Relaxed point defects in AgLiGa2O4 (P-3m1)

Each is one defect in a periodic cell, named by the atoms that it adds and removes. Nearby atoms may have rearranged, and its site needn't be the most stable one. Unless it was free, the lattice is the bulk crystal's, which may come from another functional.

Zn in place of one Ga atom (Ag12Ga23Li12O48Zn, charge -1), loosely relaxed in r2SCAN:
96
Lattice="8.8388 5.1031 0 0 10.2062 0 0 0 11.0165" pbc="T T T"
Ag 4.419 2.551 0.01
Ag 0.001 5.102 0
Ag 2.947 5.104 0.012
Ag 1.474 7.654 0.013
Ag 4.418 7.655 0.012
Ag 2.945 10.207 0
Ag 5.891 10.206 0.012
Ag 7.365 12.757 0.012
O 1.554 2.598 2.064
O 0.001 5.121 2.095
O 2.946 5.111 2.111
O 5.876 5.093 2.093
O 1.479 7.649 2.112
O 4.412 7.649 2.111
O 7.284 7.701 2.065
O 0 10.112 2.065
O 2.962 10.196 2.094
O 5.893 10.214 2.111
O 4.427 12.753 2.109
O 7.359 12.753 2.111
Zn 0 1.7 3.073
Ga 2.929 1.695 3.114
Ga 1.46 4.239 3.116
Ga 4.413 4.248 3.12
Ga 7.37 4.27 3.116
Ga 2.946 6.804 3.124
Ga 5.91 6.798 3.115
Ga 7.379 9.342 3.115
Ga 1.469 9.373 3.116
Ga 4.425 9.351 3.121
Ga 5.892 11.907 3.124
Ga 8.838 11.913 3.122
O 2.95 3.404 4.209
O 4.406 5.95 4.199
O 7.283 5.907 4.229
O 1.475 5.965 4.2
O 2.954 8.496 4.2
O 5.887 8.507 4.209
O 8.838 8.597 4.229
O 1.553 11.011 4.229
O 4.43 11.053 4.199
O 7.361 11.068 4.2
O 5.882 13.6 4.199
O 8.837 13.603 4.21
Li 1.446 2.522 5.446
Li 7.389 7.64 5.447
Li 4.41 2.549 5.489
Li 0.002 5.093 5.479
Li 2.936 5.096 5.49
Li 5.896 5.107 5.478
Li 8.834 5.124 5.451
Li 4.424 7.649 5.491
Li 1.472 7.661 5.491
Li 2.941 10.208 5.478
Li 5.899 10.204 5.491
Li 7.365 12.764 5.49
O 0.001 1.701 6.814
O 1.477 4.258 6.83
O 4.419 4.252 6.829
O 0.001 6.806 6.831
O 2.947 6.805 6.829
O 5.889 6.806 6.829
O 1.475 9.351 6.83
O 4.42 9.356 6.83
O 7.363 9.36 6.83
O 2.951 11.908 6.828
O 5.894 11.907 6.828
O 7.366 14.454 6.828
Ga 1.472 0.851 7.888
Ga 0 3.402 7.887
Ga 2.944 3.402 7.897
Ga 5.892 3.402 7.899
Ga 1.473 5.955 7.902
Ga 4.419 5.955 7.9
Ga 7.366 5.954 7.888
Ga 0 8.508 7.899
Ga 2.947 8.505 7.901
Ga 5.894 8.505 7.898
Ga 4.42 11.058 7.9
Ga 7.366 11.057 7.901
O 1.469 2.55 8.907
O 4.419 2.554 8.917
O -0.001 5.102 8.913
O 2.947 5.104 8.918
O 5.894 5.105 8.912
O 8.838 5.108 8.908
O 1.472 7.655 8.92
O 4.419 7.657 8.919
O 7.369 7.653 8.907
O 2.944 10.208 8.913
O 5.891 10.207 8.919
O 7.365 12.758 8.919
Ag 1.482 2.557 11.009
Ag 5.894 5.103 11.015
Ag 7.357 7.659 11.01
Ag 0.001 10.196 11.011

Zn in place of one Ga atom (Ag12Ga23Li12O48Zn, charge +1), loosely relaxed in r2SCAN:
96
Lattice="8.8388 5.1031 0 0 10.2062 0 0 0 11.0165" pbc="T T T"
Ag 4.433 7.638 0.013
Ag 7.37 7.653 0.028
Ag 2.998 10.176 0.005
Ag 5.913 10.205 0.013
O 0.535 0.463 1.869
O 1.342 1.858 1.869
O 4.368 2.53 2.091
O 0.04 5.112 2.1
O 2.878 5.085 2.096
O 5.906 5.065 2.1
O 4.432 7.621 2.109
O 1.467 7.712 2.091
O 7.326 7.679 2.124
O 3.082 10.128 2.118
O 5.928 10.214 2.109
O 7.348 12.828 2.096
Ga 4.358 4.236 3.083
Ga 2.955 6.833 3.105
Ga 5.899 6.787 3.098
Ga 4.483 9.32 3.143
Ga 1.575 9.386 3.149
Ga 7.384 9.36 3.098
Ga 2.971 11.805 3.149
Ga 5.873 11.887 3.105
Ga 8.823 11.971 3.083
Ga 7.21 4.207 3.264
Ga 1.436 4.412 3.264
Zn 8.751 6.856 3.449
O 2.822 3.344 4.068
O 8.827 13.746 4.069
O 5.786 3.351 4.216
O 0.023 3.559 4.246
O 4.377 5.911 4.168
O 7.243 5.857 4.246
O 1.465 6.073 4.215
O 2.982 8.484 4.219
O 5.913 8.494 4.218
O 4.456 11.037 4.219
O 7.382 11.116 4.168
O 1.566 11.004 4.27
Li 1.5 2.549 5.53
Li 5.83 5.121 5.547
Li 1.541 7.656 5.54
Li 4.418 7.676 5.539
Li 0.017 10.187 5.53
Li 2.962 10.198 5.536
Li 5.875 10.199 5.539
Li 8.792 10.252 5.547
Li 4.453 12.699 5.54
Li 2.977 5.196 5.577
Li 7.271 7.712 5.574
Li 7.303 12.688 5.576
O 2.957 1.708 6.807
O 1.477 4.28 6.804
O 4.41 4.269 6.818
O 2.947 6.812 6.834
O 5.877 6.817 6.833
O 8.824 6.814 6.785
O 1.474 9.345 6.807
O 4.42 9.357 6.847
O 7.348 9.365 6.833
O 5.887 11.905 6.834
O 8.821 11.91 6.817
O 7.345 14.444 6.804
Ga 1.469 0.854 7.862
Ga 2.946 3.417 7.878
Ga 5.885 3.412 7.909
Ga 1.462 5.957 7.908
Ga 4.414 5.966 7.93
Ga 7.354 5.962 7.878
Ga 2.938 8.515 7.92
Ga 5.885 8.511 7.94
Ga 8.827 8.514 7.878
Ga 4.408 11.061 7.92
Ga 7.353 11.058 7.929
Ga 8.827 13.604 7.879
O 1.467 2.568 8.843
O 8.823 5.103 8.843
O 4.41 2.565 8.909
O 2.938 5.107 8.918
O 5.891 5.11 8.913
O 1.458 7.659 8.909
O 4.408 7.661 8.936
O 7.37 7.654 8.922
O 2.924 10.22 8.916
O 5.882 10.215 8.936
O 8.833 10.207 8.913
O 7.359 12.765 8.918
Ag 0.019 0.01 10.906
Ag 1.476 2.533 10.906
Ag 4.409 2.545 11.003
Ag 0.012 5.097 11.009
Ag 2.926 5.094 11.009
Ag 5.906 5.098 11.01
Ag 1.474 7.669 11.002
Ag 7.365 12.781 11.009

Zn in place of one Ga atom (Ag12Ga23Li12O48Zn, atomic moments summing to 1 μB), relaxed in r2SCAN:
96
Lattice="8.8388 5.1031 0 0 10.2062 0 0 0 11.0165" pbc="T T T"
Ag 2.946 5.098 0.004
Ag 1.475 7.645 0.006
Ag 4.416 7.651 0.004
Ag 5.889 10.208 0.003
Ag 4.422 12.756 0.003
Ag 7.365 12.755 0.003
O 1.537 2.584 2.049
O 7.294 7.69 2.049
O -0.001 10.123 2.05
O -0.001 5.113 2.079
O 2.944 5.103 2.089
O 5.878 5.09 2.074
O 1.476 7.647 2.094
O 4.41 7.645 2.092
O 2.958 10.193 2.08
O 5.89 10.208 2.092
O 4.423 12.749 2.089
O 7.359 12.75 2.089
Ga 1.461 4.239 3.107
Ga 4.411 4.243 3.108
Ga 7.365 4.26 3.102
Ga 2.944 6.799 3.113
Ga 5.901 6.796 3.102
Zn 8.837 6.8 3.092
Ga 4.424 9.346 3.11
Ga 7.372 9.343 3.104
Ga 1.471 9.365 3.107
Ga 2.933 11.896 3.103
Ga 5.891 11.901 3.111
Ga 8.837 11.909 3.111
O 2.947 3.398 4.189
O 4.406 5.943 4.181
O 7.289 5.907 4.204
O 1.474 5.96 4.184
O 2.953 8.493 4.185
O 5.89 8.5 4.191
O 8.836 8.59 4.209
O 1.548 11.011 4.212
O 4.429 11.049 4.183
O 7.361 11.065 4.183
O 5.881 13.597 4.181
O 8.836 13.604 4.191
Li 1.453 2.509 5.448
Li 7.379 7.643 5.449
Li 4.408 2.546 5.488
Li 0.003 5.083 5.478
Li 2.934 5.091 5.489
Li 5.892 5.101 5.478
Li 8.831 5.108 5.455
Li 4.422 7.644 5.49
Li 1.47 7.656 5.49
Li 2.943 10.201 5.479
Li 5.899 10.205 5.492
Li 7.364 12.759 5.489
O 0.004 1.698 6.826
O 4.42 4.25 6.835
O 1.478 4.254 6.839
O 0.001 6.804 6.837
O 2.948 6.801 6.836
O 5.892 6.802 6.834
O 1.474 9.349 6.836
O 4.421 9.352 6.834
O 7.365 9.355 6.835
O 2.949 11.907 6.834
O 5.895 11.905 6.834
O 7.368 14.453 6.835
Ga 0.001 3.4 7.891
Ga 2.947 3.399 7.899
Ga 1.473 5.952 7.904
Ga 4.421 5.952 7.901
Ga 7.367 5.952 7.89
Ga 0.002 8.503 7.902
Ga 2.947 8.503 7.903
Ga 5.894 8.503 7.899
Ga 1.476 11.052 7.892
Ga 4.42 11.054 7.902
Ga 7.367 11.053 7.903
Ga 5.893 13.606 7.9
O 0 0.002 8.924
O 1.47 2.546 8.923
O 0 5.098 8.925
O 2.949 5.1 8.928
O 5.896 5.102 8.923
O 1.474 7.652 8.927
O 4.421 7.653 8.924
O 7.371 7.65 8.92
O 2.945 10.205 8.921
O 5.892 10.204 8.922
O 4.42 12.757 8.926
O 7.366 12.756 8.926
Ag 1.489 2.558 11.011
Ag 5.894 5.103 11.01
Ag 7.348 7.663 11.008
Ag 0.004 10.188 11.012
Ag 2.947 10.201 11.012
Ag 8.836 10.203 11.013
